Relaxed structures from a DFT study of CO adsorbed on Al/Ni-terminated NiAl(110) precovered with 4.3 CO per nm²

They can include metastable forms and reference structures, such as a clean host or a free molecule. Learned potentials proposed many of the starting structures, and made any amorphous part.

A slab (Al32C5Ni32O5), relaxed in rev-vdW-DF2 with the first 32 atoms held:
74
Lattice="9.9787 0 0 -3.3262 9.408 0 0 0 22.5" pbc="T T F"
Ni 0 0 6
Al 2.495 0 6
Ni 4.989 0 6
Al 7.484 0 6
Al -0.832 2.352 6
Ni 1.663 2.352 6
Al 4.158 2.352 6
Ni 6.652 2.352 6
Ni -1.663 4.704 6
Al 0.832 4.704 6
Ni 3.326 4.704 6
Al 5.821 4.704 6
Al -2.495 7.056 6
Ni 0 7.056 6
Al 2.495 7.056 6
Ni 4.989 7.056 6
Al 0.832 1.176 8.037
Ni 3.326 1.176 8.037
Al 5.821 1.176 8.037
Ni 8.316 1.176 8.037
Ni 0 3.528 8.037
Al 2.495 3.528 8.037
Ni 4.989 3.528 8.037
Al 7.484 3.528 8.037
Al -0.832 5.88 8.037
Ni 1.663 5.88 8.037
Al 4.158 5.88 8.037
Ni 6.653 5.88 8.037
Ni -1.663 8.232 8.037
Al 0.832 8.232 8.037
Ni 3.326 8.232 8.037
Al 5.821 8.232 8.037
Ni 4.983 0.029 10.044
Ni 6.639 2.343 10.003
Ni 3.314 4.723 10.029
Al 5.831 4.719 10.048
Ni 5.008 7.048 10.05
Ni -3.309 9.373 10.05
Al 4.161 9.401 10.015
Al 2.495 0.01 10.095
Al 4.135 2.344 10.056
Al -0.82 2.355 10.063
Ni 1.661 2.365 10.108
Al 0.821 4.716 10.1
Ni 8.309 4.689 10.104
Al -2.489 7.043 10.104
Ni -0.005 7.073 10.107
Al 2.479 7.055 10.067
Ni 8.296 1.118 11.948
Ni 4.974 3.539 11.921
Ni 3.352 8.277 11.947
Al 0.795 1.144 12.077
Al 5.857 1.185 12.145
Al 7.444 3.438 12.083
Al 2.501 3.602 12.08
Al -0.836 5.861 12.085
Al 4.144 5.899 12.08
Al 5.789 8.23 12.137
Al 0.87 8.307 12.08
Ni 3.327 1.279 12.211
Ni -0.032 3.481 12.215
Ni 6.633 5.788 12.208
Ni 1.65 5.97 12.239
Ni -1.64 8.216 12.205
C 3.335 1.462 13.969
C -0.078 3.379 13.978
C 6.558 5.642 13.966
C 1.644 6.1 14.002
C -1.572 8.167 13.972
O 3.352 1.597 15.117
O -0.114 3.303 15.13
O 6.488 5.53 15.115
O -1.523 8.135 15.126
O 1.649 6.187 15.153

A slab (Al32C5Ni32O5), relaxed in rev-vdW-DF2 with the first 32 atoms held:
74
Lattice="9.9787 0 0 -3.3262 9.408 0 0 0 22.5" pbc="T T F"
Ni 0 0 6
Al 2.495 0 6
Ni 4.989 0 6
Al 7.484 0 6
Al -0.832 2.352 6
Ni 1.663 2.352 6
Al 4.158 2.352 6
Ni 6.652 2.352 6
Ni -1.663 4.704 6
Al 0.832 4.704 6
Ni 3.326 4.704 6
Al 5.821 4.704 6
Al -2.495 7.056 6
Ni 0 7.056 6
Al 2.495 7.056 6
Ni 4.989 7.056 6
Al 0.832 1.176 8.037
Ni 3.326 1.176 8.037
Al 5.821 1.176 8.037
Ni 8.316 1.176 8.037
Ni 0 3.528 8.037
Al 2.495 3.528 8.037
Ni 4.989 3.528 8.037
Al 7.484 3.528 8.037
Al -0.832 5.88 8.037
Ni 1.663 5.88 8.037
Al 4.158 5.88 8.037
Ni 6.653 5.88 8.037
Ni -1.663 8.232 8.037
Al 0.832 8.232 8.037
Ni 3.326 8.232 8.037
Al 5.821 8.232 8.037
Ni 4.981 0.029 10.045
Ni 6.638 2.343 10.002
Ni 3.313 4.723 10.029
Al 5.83 4.72 10.048
Ni 5.006 7.048 10.048
Al 4.16 9.401 10.015
Al 2.493 0.013 10.094
Al 4.135 2.345 10.056
Al -0.82 2.357 10.062
Ni 1.661 2.368 10.107
Al 0.82 4.718 10.101
Ni 8.309 4.692 10.106
Al -2.491 7.044 10.104
Ni -0.006 7.076 10.104
Al 2.478 7.056 10.067
Ni -3.31 9.374 10.053
Ni 8.295 1.12 11.947
Ni 4.973 3.54 11.921
Ni 3.349 8.277 11.947
Al 0.794 1.153 12.077
Al 5.857 1.185 12.142
Al 7.442 3.439 12.082
Al 2.499 3.603 12.082
Al -0.837 5.87 12.085
Al 4.145 5.899 12.081
Al 5.785 8.231 12.135
Al 0.864 8.307 12.08
Ni 3.329 1.28 12.211
Ni -0.037 3.49 12.216
Ni 6.635 5.788 12.207
Ni 1.65 5.973 12.241
Ni -1.65 8.226 12.203
C 3.364 1.456 13.969
C -0.098 3.408 13.98
C 6.579 5.632 13.966
C 1.653 6.111 14.002
C -1.613 8.199 13.972
O 3.4 1.587 15.117
O -0.144 3.347 15.132
O 6.523 5.513 15.114
O -1.585 8.184 15.127
O 1.665 6.206 15.153

A slab (Al32C5Ni32O5), relaxed in rev-vdW-DF2 with the first 32 atoms held:
74
Lattice="9.9787 0 0 -3.3262 9.408 0 0 0 22.5" pbc="T T F"
Ni 0 0 6
Al 2.495 0 6
Ni 4.989 0 6
Al 7.484 0 6
Al -0.832 2.352 6
Ni 1.663 2.352 6
Al 4.158 2.352 6
Ni 6.652 2.352 6
Ni -1.663 4.704 6
Al 0.832 4.704 6
Ni 3.326 4.704 6
Al 5.821 4.704 6
Al -2.495 7.056 6
Ni 0 7.056 6
Al 2.495 7.056 6
Ni 4.989 7.056 6
Al 0.832 1.176 8.037
Ni 3.326 1.176 8.037
Al 5.821 1.176 8.037
Ni 8.316 1.176 8.037
Ni 0 3.528 8.037
Al 2.495 3.528 8.037
Ni 4.989 3.528 8.037
Al 7.484 3.528 8.037
Al -0.832 5.88 8.037
Ni 1.663 5.88 8.037
Al 4.158 5.88 8.037
Ni 6.653 5.88 8.037
Ni -1.663 8.232 8.037
Al 0.832 8.232 8.037
Ni 3.326 8.232 8.037
Al 5.821 8.232 8.037
Al -0.818 2.371 10.048
Ni 6.645 2.356 9.998
Ni 3.31 4.716 10.037
Ni 0.017 7.046 10.038
Ni -3.32 9.403 9.998
Al 4.144 9.388 10.048
Al 2.516 0.019 10.06
Al 4.136 2.334 10.06
Ni 1.656 2.355 10.115
Ni -1.659 4.699 10.115
Al 0.83 4.702 10.104
Al 5.831 4.73 10.06
Al 7.474 7.03 10.06
Al 2.496 7.059 10.105
Ni 4.985 7.061 10.114
Ni 1.669 9.406 10.114
Ni 8.315 1.175 11.92
Ni 4.979 3.535 11.933
Ni -1.652 8.225 11.933
Al 0.807 1.113 12.093
Al 5.843 1.238 12.095
Al 2.519 3.543 12.092
Al 7.433 3.484 12.094
Al -0.826 5.908 12.092
Al 4.155 5.852 12.093
Al 0.807 8.221 12.094
Al 5.873 8.274 12.094
Ni 3.324 1.179 12.235
Ni -0.044 3.465 12.197
Ni 1.663 5.882 12.247
Ni 6.655 5.878 12.235
Ni 3.372 8.293 12.198
C 3.314 1.195 14
C -0.133 3.331 13.957
C 1.655 5.885 14.014
C 6.659 5.876 14
C 3.471 8.418 13.958
O -0.206 3.225 15.105
O 3.55 8.519 15.106
O 3.307 1.206 15.155
O 1.651 5.886 15.169
O 6.661 5.875 15.155

A slab (Al32C5Ni32O5), relaxed in rev-vdW-DF2 with the first 32 atoms held:
74
Lattice="9.9787 0 0 -3.3262 9.408 0 0 0 22.5" pbc="T T F"
Ni 0 0 6
Al 2.495 0 6
Ni 4.989 0 6
Al 7.484 0 6
Al -0.832 2.352 6
Ni 1.663 2.352 6
Al 4.158 2.352 6
Ni 6.652 2.352 6
Ni -1.663 4.704 6
Al 0.832 4.704 6
Ni 3.326 4.704 6
Al 5.821 4.704 6
Al -2.495 7.056 6
Ni 0 7.056 6
Al 2.495 7.056 6
Ni 4.989 7.056 6
Al 0.832 1.176 8.037
Ni 3.326 1.176 8.037
Al 5.821 1.176 8.037
Ni 8.316 1.176 8.037
Ni 0 3.528 8.037
Al 2.495 3.528 8.037
Ni 4.989 3.528 8.037
Al 7.484 3.528 8.037
Al -0.832 5.88 8.037
Ni 1.663 5.88 8.037
Al 4.158 5.88 8.037
Ni 6.653 5.88 8.037
Ni -1.663 8.232 8.037
Al 0.832 8.232 8.037
Ni 3.326 8.232 8.037
Al 5.821 8.232 8.037
Ni 0.003 0.017 10.041
Ni 1.669 2.348 10.034
Ni 6.668 2.36 10.044
Ni 3.311 4.696 10.041
Ni 8.311 4.708 10.032
Ni -0.002 7.039 10.044
Al 2.521 0.014 10.066
Al 7.489 0.007 10.098
Al 4.153 2.323 10.066
Al 9.139 2.34 10.053
Al 0.84 4.716 10.053
Al 5.825 4.733 10.066
Al 2.49 7.049 10.098
Al 7.458 7.042 10.066
Ni 4.972 7.069 10.12
Ni 1.681 9.395 10.118
Ni -0.001 3.529 11.92
Ni 4.988 3.528 11.935
Ni -1.663 8.233 11.935
Al 0.872 1.179 12.091
Al 5.856 1.222 12.092
Al 2.506 3.488 12.091
Al 7.471 3.571 12.091
Al 4.119 5.831 12.091
Al -0.877 5.878 12.091
Al 0.8 8.183 12.092
Al 5.854 8.285 12.091
Ni 8.369 1.259 12.227
Ni 1.603 5.801 12.227
Ni 3.328 8.23 12.192
Ni 3.385 1.134 12.263
Ni 6.59 5.924 12.264
C 3.46 1.081 14.025
C 8.459 1.403 13.984
C 1.498 5.667 13.983
C 6.503 5.984 14.025
C 3.342 8.22 13.961
O 8.531 1.513 15.132
O 1.418 5.562 15.131
O 3.352 8.213 15.116
O 3.499 1.053 15.179
O 6.457 6.016 15.179

A slab (Al32C4Ni32O4), relaxed in rev-vdW-DF2 with the first 32 atoms held:
72
Lattice="9.9787 0 0 -3.3262 9.408 0 0 0 22.5" pbc="T T F"
Ni 0 0 6
Al 2.495 0 6
Ni 4.989 0 6
Al 7.484 0 6
Al -0.832 2.352 6
Ni 1.663 2.352 6
Al 4.158 2.352 6
Ni 6.652 2.352 6
Ni -1.663 4.704 6
Al 0.832 4.704 6
Ni 3.326 4.704 6
Al 5.821 4.704 6
Al -2.495 7.056 6
Ni 0 7.056 6
Al 2.495 7.056 6
Ni 4.989 7.056 6
Al 0.832 1.176 8.037
Ni 3.326 1.176 8.037
Al 5.821 1.176 8.037
Ni 8.316 1.176 8.037
Ni 0 3.528 8.037
Al 2.495 3.528 8.037
Ni 4.989 3.528 8.037
Al 7.484 3.528 8.037
Al -0.832 5.88 8.037
Ni 1.663 5.88 8.037
Al 4.158 5.88 8.037
Ni 6.653 5.88 8.037
Ni -1.663 8.232 8.037
Al 0.832 8.232 8.037
Ni 3.326 8.232 8.037
Al 5.821 8.232 8.037
Ni 0.012 0.008 10.006
Al 2.511 0.007 10.03
Al 4.141 2.345 10.03
Ni 6.64 2.344 10.005
Al -0.827 2.369 10.053
Ni 1.634 2.364 10.069
Al 0.82 4.7 10.104
Ni 3.289 4.711 10.057
Al 5.82 4.722 10.068
Ni 8.309 4.695 10.117
Ni 0.038 7.049 10.058
Al 7.485 7.038 10.068
Al 2.507 7.06 10.104
Ni 4.995 7.064 10.118
Ni 1.692 9.397 10.067
Al 4.154 9.391 10.053
Ni 8.316 1.175 11.925
Ni 3.327 1.177 11.978
Ni 4.944 3.496 11.95
Ni -1.617 8.264 11.95
Al 0.854 1.137 12.136
Al 5.8 1.215 12.136
Al 2.508 3.487 12.131
Al 7.407 3.475 12.088
Al 4.157 5.838 12.085
Al -0.832 5.922 12.084
Al 0.819 8.275 12.13
Al 5.899 8.283 12.089
Ni -0.078 3.48 12.19
Ni 1.661 5.882 12.2
Ni 6.653 5.878 12.224
Ni 3.407 8.279 12.19
C -0.214 3.385 13.949
C 3.543 8.379 13.949
C 1.656 5.887 13.969
C 6.653 5.874 13.99
O -0.321 3.309 15.097
O 1.655 5.888 15.124
O 6.654 5.87 15.145
O 3.649 8.458 15.098
